Relaxed structures: Im-3m Mo(110) on Fm-3m NbN(100)

7 cells of Mo(110) on 5 of NbN(100), with [1-10] along [001]; the film is strained by −0.1% and −1.1% in the plane and +0.5% along its normal. The learned potential PET-MAD placed the film on the substrate, for up to three pairs of terminations. DFT then relaxed up to 6 Å on each side of the interface, with the rest of the substrate held and the rest of the film rigid, and the same atoms of each slab alone.

The interface (42 Mo, 30 N and 30 Nb atoms), relaxed in r2SCAN+rVV10:
102
Lattice="3.1143 3.1143 0 -9.3429 6.2286 0 0 0 38.4" pbc="T T F"
N -3.106 3.116 6.873
N 0.008 3.116 6.873
N -9.335 6.23 6.873
N -6.221 6.23 6.873
N -3.106 6.23 6.873
Nb -1.551 1.558 7.149
Nb -4.666 4.672 7.149
Nb -1.551 4.672 7.149
Nb -7.78 7.786 7.149
Nb -4.666 7.786 7.149
Nb 0.001 0.001 9.071
Nb -3.114 3.116 9.071
Nb 0.001 3.116 9.071
Nb -6.228 6.23 9.071
Nb -3.113 6.23 9.071
N -1.556 1.559 9.259
N 1.558 1.559 9.259
N -4.67 4.673 9.259
N -1.556 4.673 9.259
N -4.67 7.788 9.259
N 0 0 11.424
Nb -1.557 1.557 11.424
Nb 1.557 1.557 11.424
N -3.114 3.114 11.424
N 0 3.114 11.424
Nb -4.671 4.671 11.424
Nb -1.557 4.671 11.424
N -6.229 6.229 11.424
N -3.114 6.229 11.424
Nb -4.671 7.786 11.424
N -1.628 1.484 13.527
N -4.701 7.63 13.543
N 1.651 1.78 13.562
Nb -0.09 3.053 13.642
Nb -3.021 3.271 13.624
N -4.831 4.644 13.579
N -1.343 4.806 13.59
Nb -3.114 6.037 13.632
Nb -6.433 6.243 13.604
Nb -9.19 6.319 13.601
Nb 1.511 1.514 15.738
Nb -1.438 1.587 15.691
Nb -4.546 4.652 15.703
Nb -1.643 4.667 15.729
Nb -4.71 7.922 15.685
N -6.181 6.237 15.829
N -3.109 3.02 15.876
N 3.057 3.091 15.857
N 0.034 3.191 15.863
N -3.128 6.322 15.856
N 1.554 1.556 17.826
N -1.499 1.528 17.866
N -4.715 7.843 17.851
N -4.629 4.652 18.001
N -1.591 4.716 18.013
Nb -3.066 3.074 18.123
Nb -3.156 6.287 18.125
Nb -0.029 3.157 18.168
Nb -6.194 6.2 18.155
Nb -0.006 0.005 18.395
Mo -4.52 4.542 20.179
Mo -1.699 4.829 20.181
Mo -2.117 2.129 20.469
Mo -4.099 7.242 20.463
Mo 0.517 2.617 20.661
Mo -6.727 6.756 20.655
Mo 0.009 0.015 20.878
Mo -3.332 3.353 22.544
Mo -2.884 6.02 22.543
Mo -0.679 3.811 22.7
Mo -5.538 5.563 22.698
Mo -1.141 1.16 22.856
Mo 1.564 1.574 22.928
Mo -5.073 8.213 22.853
Mo -4.428 4.45 24.907
Mo -1.79 4.925 24.908
Mo 0.006 0.017 25.035
Mo -2.238 2.256 24.957
Mo 0.435 2.7 25.013
Mo -6.651 6.675 25.013
Mo -3.979 7.119 24.957
Mo -1.107 1.129 27.212
Mo 1.562 1.573 27.212
Mo -3.332 3.353 27.212
Mo -0.662 3.798 27.212
Mo -5.556 5.577 27.212
Mo -2.887 6.022 27.212
Mo -5.111 8.247 27.212
Mo 0.009 0.016 29.444
Mo -2.215 2.24 29.444
Mo 0.454 2.685 29.444
Mo -4.44 4.465 29.444
Mo -1.77 4.91 29.444
Mo -6.664 6.689 29.444
Mo -3.995 7.134 29.444
Mo -1.104 1.129 31.588
Mo 1.566 1.574 31.588
Mo -3.328 3.354 31.588
Mo -0.659 3.799 31.588
Mo -5.553 5.578 31.588
Mo -2.883 6.023 31.588
Mo -5.108 8.248 31.588

The slab of Fm-3m NbN(100) alone (30 N and 30 Nb atoms), relaxed in r2SCAN+rVV10:
60
Lattice="3.1143 3.1143 0 -9.3429 6.2286 0 0 0 25.6" pbc="T T F"
N -3.106 3.116 7.151
N 0.008 3.116 7.151
N -9.335 6.23 7.151
N -6.221 6.23 7.151
N -3.106 6.23 7.151
Nb -1.551 1.558 7.427
Nb -4.666 4.672 7.427
Nb -1.551 4.672 7.427
Nb -7.78 7.786 7.427
Nb -4.666 7.786 7.427
Nb 0.001 0.001 9.349
Nb -3.114 3.116 9.349
Nb 0.001 3.116 9.349
Nb -6.228 6.23 9.349
Nb -3.113 6.23 9.349
N -1.556 1.559 9.537
N 1.558 1.559 9.537
N -4.67 4.673 9.537
N -1.556 4.673 9.537
N -4.67 7.788 9.537
N 0 0 11.702
Nb -1.557 1.557 11.702
Nb 1.557 1.557 11.702
N -3.114 3.114 11.702
N 0 3.114 11.702
Nb -4.671 4.671 11.702
Nb -1.557 4.671 11.702
N -6.229 6.229 11.702
N -3.114 6.229 11.702
Nb -4.671 7.786 11.702
Nb -2.857 2.837 13.77
Nb 0.271 2.864 13.793
Nb -5.932 5.944 13.781
Nb -2.911 5.988 13.81
Nb -6.052 9.1 13.823
N -1.334 4.433 13.942
N -7.55 7.492 13.926
N -4.456 7.58 13.918
N -1.321 1.334 13.979
N -4.419 4.385 13.955
N -2.966 2.949 16.029
N 0.173 2.9 16.047
N -6.102 5.942 16.016
N -2.951 6.131 16.047
N -9.149 6.205 16.048
Nb -7.478 7.641 16.132
Nb -4.666 7.624 16.117
Nb -1.454 1.41 16.193
Nb -4.447 4.52 16.176
Nb -1.411 4.509 16.17
Nb -2.908 2.894 18.14
Nb 0.187 2.941 18.131
Nb -5.979 5.99 18.112
Nb -2.933 6.002 18.123
Nb -6.111 9.178 18.123
N -7.609 7.572 18.41
N -4.484 7.613 18.395
N -1.368 1.374 18.528
N -4.471 4.441 18.491
N -1.372 4.478 18.486

The strained slab of Im-3m Mo(110) alone (42 Mo atoms), relaxed in r2SCAN+rVV10:
42
Lattice="3.1143 3.1143 0 -9.3429 6.2286 0 0 0 24" pbc="T T F"
Mo 0.007 0.022 6.478
Mo -2.219 2.247 6.478
Mo 0.451 2.692 6.478
Mo -4.443 4.472 6.479
Mo -1.773 4.917 6.478
Mo -6.667 6.696 6.478
Mo -3.998 7.141 6.478
Mo -1.107 1.135 8.627
Mo 1.562 1.58 8.627
Mo -3.332 3.36 8.627
Mo -0.662 3.805 8.627
Mo -5.556 5.585 8.627
Mo -2.887 6.029 8.627
Mo -5.112 8.254 8.627
Mo 0.005 0.024 10.863
Mo -2.22 2.248 10.862
Mo 0.45 2.693 10.862
Mo -4.444 4.473 10.862
Mo -1.775 4.918 10.862
Mo -6.669 6.697 10.862
Mo -3.999 7.142 10.862
Mo -1.11 1.137 13.112
Mo 1.56 1.582 13.112
Mo -3.334 3.361 13.112
Mo -0.665 3.806 13.112
Mo -5.559 5.586 13.112
Mo -2.889 6.031 13.112
Mo -5.114 8.255 13.112
Mo 0.007 0.024 15.343
Mo -2.218 2.249 15.343
Mo 0.452 2.694 15.343
Mo -4.442 4.473 15.343
Mo -1.773 4.918 15.343
Mo -6.667 6.698 15.343
Mo -3.997 7.143 15.343
Mo -1.106 1.138 17.488
Mo 1.563 1.583 17.488
Mo -3.331 3.362 17.488
Mo -0.662 3.807 17.488
Mo -5.555 5.587 17.488
Mo -2.886 6.032 17.488
Mo -5.111 8.256 17.488
